Relaxed structures from a DFT study of these cases:
- interstitial C in NiAl (Pm-3m)
- a neutral Al vacancy in NiAl (Pm-3m); reconstructed, with one Ni atom moved from its own site to a site of Al
- C trapped at a vacancy of Al in NiAl (Pm-3m)
- a neutral Ni vacancy in NiAl (Pm-3m)
- C trapped at a vacancy of Ni in NiAl (Pm-3m)
- C migration by the interstitial mechanism in NiAl (Pm-3m)

They can include metastable forms, forms that only their symmetry keeps from distorting, and reference structures, such as a clean host or a free molecule. Many lattices were held, and may come from another functional. Learned potentials proposed many of the starting structures, and made any amorphous part.

A supercell (54 Al, 1 C and 54 Ni atoms), relaxed in r2SCAN:
109
Lattice="8.5857 0 8.5857 0 8.5857 8.5857 -8.5857 0 8.5857" pbc="T T T"
Ni -0.031 0 2.892
Ni 2.863 0 3.224
Al -1.437 1.44 4.29
Al 1.39 1.471 4.357
Ni -2.835 0 5.712
Ni -0.027 0 5.736
Ni 2.862 0 5.74
Ni -0.021 2.883 5.742
Al -4.252 1.472 7.09
Al -1.425 1.44 7.157
Al 1.423 1.438 7.159
Al 4.3 1.438 7.158
Al -1.43 4.293 7.174
Al 1.422 4.287 7.157
Ni -5.723 -0.001 8.223
Ni 2.862 0 8.534
Ni -2.831 0 8.556
Ni 0.013 0 8.582
Ni 5.71 0 8.582
Ni 8.555 0 8.556
Ni -2.879 2.845 8.593
Ni 2.861 2.849 8.582
Ni -0.002 2.865 8.602
Ni 5.727 2.864 8.601
Ni -2.859 5.722 8.601
Ni 0.018 5.741 8.593
Ni 2.862 5.693 8.556
C -5.723 0 10.016
Al -7.166 1.442 10.017
Al -4.281 1.443 10.017
Al -1.425 1.418 10.017
Al 1.442 1.419 10.017
Al 4.281 1.419 10.016
Al 7.149 1.418 10.017
Al -4.306 4.299 10.016
Al -1.431 4.293 10.017
Al 1.444 4.287 10.017
Al 4.28 4.287 10.016
Al 1.42 7.143 10.017
Al -1.436 7.168 10.016
Ni -8.568 2.844 11.44
Ni -2.879 2.845 11.44
Ni -0.003 2.863 11.432
Ni 5.726 2.864 11.431
Ni -2.859 5.721 11.431
Ni 0.017 5.742 11.44
Ni -2.831 0 11.477
Ni 0.013 0 11.452
Ni 2.863 0 11.499
Ni 5.711 0 11.451
Ni 2.862 2.849 11.451
Ni -5.723 2.893 11.477
Ni 2.863 5.693 11.477
Al -1.426 1.44 12.876
Al 1.425 1.438 12.875
Al 4.301 1.438 12.875
Al -4.252 1.472 12.943
Al -7.164 4.299 12.876
Al -4.284 4.299 12.876
Al -1.431 4.293 12.858
Al 1.422 4.287 12.876
Al 4.302 4.287 12.876
Al 7.155 4.293 12.858
Al -4.285 7.147 12.875
Al -1.437 7.145 12.876
Al 1.39 7.114 12.943
Al 4.334 7.113 12.943
Ni -2.835 0 14.322
Ni -0.026 0 14.296
Ni 2.863 0 14.293
Ni -5.724 2.888 14.322
Ni -2.841 2.883 14.328
Ni -0.02 2.883 14.291
Ni 2.863 2.889 14.297
Ni 5.745 2.883 14.291
Ni -5.723 5.697 14.297
Ni -2.841 5.702 14.291
Ni -0.021 5.703 14.328
Ni 2.861 5.697 14.322
Ni 5.745 5.703 14.328
Ni 8.565 5.703 14.29
Al -1.436 1.44 15.743
Al 1.391 1.472 15.676
Al -4.283 4.286 15.743
Al 1.422 4.299 15.743
Al 4.302 4.299 15.743
Al -7.195 7.113 15.676
Al -4.251 7.114 15.676
Al -1.424 7.145 15.743
Al 1.423 7.147 15.744
Al 4.3 7.147 15.744
Al 7.149 7.146 15.743
Al -1.43 4.293 15.76
Ni 2.862 2.893 17.142
Ni 0.018 2.845 17.179
Ni -2.879 5.741 17.179
Ni -0.002 5.721 17.188
Ni 2.861 5.737 17.168
Al -1.431 4.293 18.603
Al 1.444 4.298 18.603
Al -4.281 7.143 18.602
Al -1.426 7.168 18.602
Al 1.443 7.167 18.603
Al 4.281 7.166 18.602
Ni -2.879 5.741 20.025
Ni -0.002 5.722 20.018
Ni 2.862 5.737 20.037
Al -1.426 7.146 21.462
Al 1.425 7.147 21.46

A supercell (54 Al, 1 C and 54 Ni atoms), relaxed in r2SCAN:
109
Lattice="8.5857 0 8.5857 0 8.5857 8.5857 -8.5857 0 8.5857" pbc="T T T"
Ni -2.852 0.003 2.873
Al -1.414 1.44 4.275
Al 1.431 1.385 4.288
Ni -2.861 0.035 5.724
Ni 2.878 -0.001 5.715
Ni -2.861 2.862 5.724
Ni 0.02 2.862 5.696
Al 1.431 1.439 7.144
Al -1.437 1.453 7.147
Al 4.3 1.452 7.147
Al -1.437 4.272 7.147
Al 1.432 4.285 7.144
Al -4.309 1.44 7.172
Ni -0.041 8.479 8.543
Ni -2.871 0.003 8.574
Ni -0.026 0.027 8.559
Ni 2.889 0.027 8.56
Ni 5.733 0.003 8.574
Ni -2.887 2.862 8.604
Ni -0.002 2.863 8.581
Ni 2.865 2.862 8.581
Ni -0.026 5.697 8.559
Al -7.155 1.008 10.016
Al -4.299 1.389 10.016
Al -1.439 1.441 10.016
Al 1.431 1.45 10.016
Al 4.302 1.441 10.017
Al 7.162 1.389 10.016
C -7.155 2.863 10.016
Al -4.299 4.335 10.017
Al -1.439 4.283 10.017
Al 1.432 4.275 10.017
Al 4.303 4.283 10.016
Al 1.431 7.02 10.016
Al -1.446 7.12 10.016
Ni -8.535 2.863 11.405
Ni -5.774 2.862 11.405
Ni -2.887 2.861 11.429
Ni 5.75 2.863 11.429
Ni -2.871 0.003 11.458
Ni -0.026 0.027 11.474
Ni 2.89 0.027 11.474
Ni -0.002 2.862 11.453
Ni 2.865 2.863 11.453
Ni -2.87 5.721 11.459
Ni -0.026 5.697 11.474
Ni 2.889 5.697 11.474
Ni 5.733 5.722 11.459
Ni -0.04 8.479 11.489
Ni 2.902 8.479 11.488
Al -4.31 1.44 12.86
Al 1.432 1.439 12.889
Al -1.438 1.452 12.885
Al 4.301 1.453 12.886
Al -7.154 4.34 12.875
Al -4.309 4.284 12.861
Al -1.437 4.271 12.886
Al 1.431 4.286 12.889
Al 4.3 4.272 12.886
Al 7.172 4.285 12.861
Al -1.455 7.133 12.9
Al 1.432 7.119 12.894
Al 4.318 7.133 12.901
Al -4.267 7.177 12.901
Ni -2.862 0.035 14.309
Ni -5.743 2.861 14.282
Ni -2.862 2.862 14.309
Ni 0.02 2.862 14.336
Ni 2.843 2.863 14.336
Ni -5.707 5.725 14.3
Ni -2.861 5.689 14.309
Ni -0.015 5.726 14.319
Ni 2.879 5.726 14.318
Ni 5.724 5.689 14.309
Ni 8.571 5.725 14.3
Ni -5.707 8.585 14.318
Ni -0.015 8.585 14.3
Al 1.431 1.385 15.743
Al -4.285 4.271 15.733
Al 1.431 4.34 15.744
Al -7.154 7.119 15.725
Al -4.268 7.133 15.718
Al 7.13 7.133 15.718
Al -1.455 7.178 15.718
Al 1.432 7.191 15.725
Al 4.319 7.177 15.718
Al -1.414 1.44 15.757
Al -1.414 4.284 15.758
Al 4.277 4.284 15.758
Ni -5.696 5.697 17.145
Ni -0.041 5.831 17.129
Ni 2.903 5.831 17.13
Ni -5.683 8.48 17.129
Ni -2.836 2.862 17.189
Ni 0.051 2.863 17.213
Ni 2.811 2.863 17.213
Ni -2.852 5.722 17.16
Ni 5.715 5.721 17.16
Al -1.424 4.336 18.602
Al 1.431 4.718 18.602
Al -4.277 7.121 18.602
Al -1.446 7.19 18.602
Al 4.309 7.189 18.602
Al 1.432 7.29 18.603
Ni -0.04 5.831 20.075
Ni 2.903 5.83 20.075
Al -1.455 7.177 21.487
Al 1.431 7.191 21.48
Ni -0.015 8.585 22.903

A supercell (53 Al, 1 C and 54 Ni atoms), relaxed in r2SCAN:
108
Lattice="8.5857 0 8.5857 0 8.5857 8.5857 -8.5857 0 8.5857" pbc="T T T"
Ni 1.011 0.893 3.877
Al -1.411 1.367 4.268
C 1.439 2.559 4.301
Ni 0.088 2.788 5.636
Ni 2.782 2.816 5.647
Ni -5.703 0.015 5.744
Ni 5.716 -0.001 5.731
Ni -2.841 2.855 5.711
Al 4.277 1.43 7.137
Al -1.409 4.284 7.141
Al -4.285 1.436 7.163
Al -1.43 1.441 7.152
Al 1.431 1.397 7.159
Al 1.424 4.319 7.154
Ni -2.865 0.004 8.586
Ni 2.873 0 8.579
Ni 5.741 0.016 8.604
Ni -5.736 2.853 8.611
Ni -2.86 2.863 8.589
Ni 0.012 2.866 8.573
Ni 2.846 2.86 8.566
Ni 5.72 2.859 8.583
Ni -2.859 5.721 8.59
Ni -0.004 5.746 8.607
Ni 2.86 5.726 8.59
Al -7.181 1.364 10.04
Al -4.296 1.44 10.022
Al -1.435 1.437 10.011
Al 1.428 1.431 10.011
Al 4.296 1.449 10.005
Al -4.307 4.284 10.041
Al -1.442 4.282 10.006
Al 1.438 4.282 10.009
Al 4.295 4.275 10.017
Al -1.403 7.182 10.046
Al 7.2 1.411 10.064
Al 1.395 7.18 10.072
Ni -0.018 0.026 11.431
Ni 2.895 0.023 11.435
Ni 5.688 -0.001 11.438
Ni -0.001 2.867 11.445
Ni -2.841 5.747 11.446
Ni -0.011 5.652 11.437
Ni 2.857 5.709 11.435
Ni 5.728 5.715 11.443
Ni -5.816 2.785 11.533
Ni 5.752 2.842 11.461
Ni -8.532 2.942 11.5
Ni -2.871 2.866 11.458
Ni 2.865 2.852 11.452
Al -1.377 7.181 12.843
Al -4.287 1.4 12.878
Al -1.435 1.431 12.877
Al 1.429 1.434 12.878
Al 4.3 1.437 12.887
Al -4.295 4.317 12.871
Al -1.437 4.282 12.886
Al 1.437 4.279 12.886
Al 4.298 4.284 12.878
Al 7.148 4.322 12.895
Al -7.145 4.556 12.889
Al 1.426 7.113 12.874
Al 4.301 7.127 12.89
Al -4.282 7.171 12.885
Ni -0.013 0.023 14.345
Ni 2.863 2.848 14.313
Ni -2.879 2.862 14.295
Ni 0.005 2.853 14.318
Ni -2.859 5.726 14.305
Ni -0.013 5.707 14.308
Ni 2.869 5.706 14.318
Ni 5.731 5.727 14.32
Ni -5.706 5.786 14.328
Ni -2.843 8.578 14.303
Ni 2.834 8.582 14.278
Ni -0.036 8.515 14.423
Al -1.445 1.449 15.744
Al 1.439 1.437 15.75
Al -4.31 4.286 15.724
Al -1.431 4.276 15.745
Al 1.431 4.284 15.748
Al 4.299 4.281 15.747
Al 1.442 7.128 15.748
Al 4.285 7.164 15.733
Al -1.448 7.128 15.755
Al -7.148 7.171 15.753
Al -4.282 7.163 15.753
Al 7.135 7.162 15.753
Ni -0.012 0 17.137
Ni 0.014 2.84 17.202
Ni -2.861 5.704 17.174
Ni -0.006 5.715 17.175
Ni 2.873 5.727 17.177
Ni -5.729 8.579 17.193
Ni -0.011 8.58 17.15
Al -1.428 4.281 18.606
Al 1.447 4.322 18.595
Al -4.279 7.127 18.588
Al -1.435 7.16 18.597
Al 1.426 7.175 18.598
Al 4.305 7.162 18.584
Ni -0.021 5.743 20.011
Ni 2.889 5.794 20.015
Ni -5.611 8.514 20.004
Ni -2.881 8.579 20.024
Al -1.433 7.173 21.46
Al 1.426 7.233 21.46
Ni -0.018 5.792 22.924

A supercell (54 Al, 1 C and 53 Ni atoms), relaxed in r2SCAN:
108
Lattice="8.5857 0 8.5857 0 8.5857 8.5857 -8.5857 0 8.5857" pbc="T T T"
C 0.001 0.001 1.13
Ni 0 0.001 3.078
Al -1.454 1.456 4.319
Al 1.455 1.456 4.319
Ni -2.881 0 5.723
Ni 0 0 5.695
Ni 2.882 0 5.724
Ni 0 2.882 5.724
Ni -5.733 0 5.751
Ni 5.734 0 5.751
Ni 0 5.734 5.751
Al -4.28 1.449 7.145
Al -1.431 1.432 7.147
Al 1.432 1.432 7.147
Al 4.282 1.449 7.145
Al -1.448 4.281 7.145
Al 1.449 4.281 7.145
Ni -5.623 0 8.546
Ni 0.001 0 8.543
Ni 5.624 0.001 8.546
Ni 0.001 5.624 8.547
Ni -2.857 0 8.572
Ni 2.858 0 8.572
Ni -5.762 2.824 8.588
Ni 5.763 2.824 8.588
Ni -2.862 2.864 8.593
Ni 0.001 2.858 8.572
Ni 2.864 2.864 8.592
Ni -2.822 5.763 8.588
Ni 2.824 5.763 8.588
Al -7.18 1.406 9.976
Al -4.281 1.425 10.019
Al -1.418 1.419 10.012
Al 1.42 1.419 10.012
Al 4.283 1.425 10.019
Al 7.181 1.406 9.976
Al -4.292 4.293 10.006
Al -1.424 4.282 10.019
Al 1.426 4.282 10.019
Al 4.294 4.293 10.006
Al -1.405 7.18 9.975
Al 1.406 7.18 9.976
Ni -5.744 2.842 11.429
Ni 5.745 2.842 11.429
Ni -2.861 2.862 11.433
Ni 2.862 2.862 11.433
Ni -2.841 5.744 11.429
Ni 2.843 5.744 11.429
Ni -5.704 0 11.457
Ni -2.848 0 11.454
Ni 0.001 0 11.493
Ni 2.849 0 11.454
Ni 5.705 0 11.457
Ni 0.001 2.848 11.454
Ni 0.001 5.704 11.457
Al -4.281 1.433 12.877
Al -1.436 1.437 12.881
Al 1.437 1.437 12.881
Al 4.282 1.433 12.877
Al -7.152 4.305 12.877
Al -4.292 4.293 12.864
Al -1.432 4.282 12.877
Al 1.434 4.282 12.877
Al 4.294 4.293 12.864
Al 7.153 4.305 12.878
Al -1.454 7.131 12.904
Al 1.456 7.131 12.904
Al -4.304 7.153 12.877
Al 4.305 7.153 12.878
Ni 0.001 0 14.298
Ni -5.714 2.871 14.31
Ni -2.867 2.868 14.303
Ni 0.001 2.852 14.337
Ni 2.868 2.867 14.304
Ni 5.716 2.871 14.31
Ni -5.718 5.719 14.303
Ni -2.87 5.715 14.309
Ni 0.001 5.705 14.309
Ni 2.871 5.716 14.31
Ni 5.719 5.719 14.304
Al -1.411 1.412 15.748
Al 1.412 1.412 15.748
Al -1.448 4.305 15.73
Al 1.449 4.305 15.731
Al -4.281 7.138 15.731
Al 4.282 7.138 15.731
Al -7.173 7.174 15.748
Al -1.431 7.155 15.732
Al 1.432 7.155 15.733
Al 7.175 7.175 15.748
Al -4.292 4.293 15.752
Al 4.294 4.293 15.752
Ni 0 2.963 17.132
Ni -2.863 5.723 17.178
Ni 0 5.729 17.157
Ni 2.864 5.723 17.178
Al -1.425 4.305 18.605
Al 1.425 4.304 18.605
Al -4.281 7.161 18.605
Al -1.419 7.167 18.598
Al 1.419 7.167 18.598
Al 4.283 7.161 18.605
Ni 0 2.882 20.043
Ni -2.861 5.725 20.019
Ni 0 5.738 20.039
Ni 2.862 5.725 20.018
Al -1.436 7.15 21.467
Al 1.437 7.15 21.467
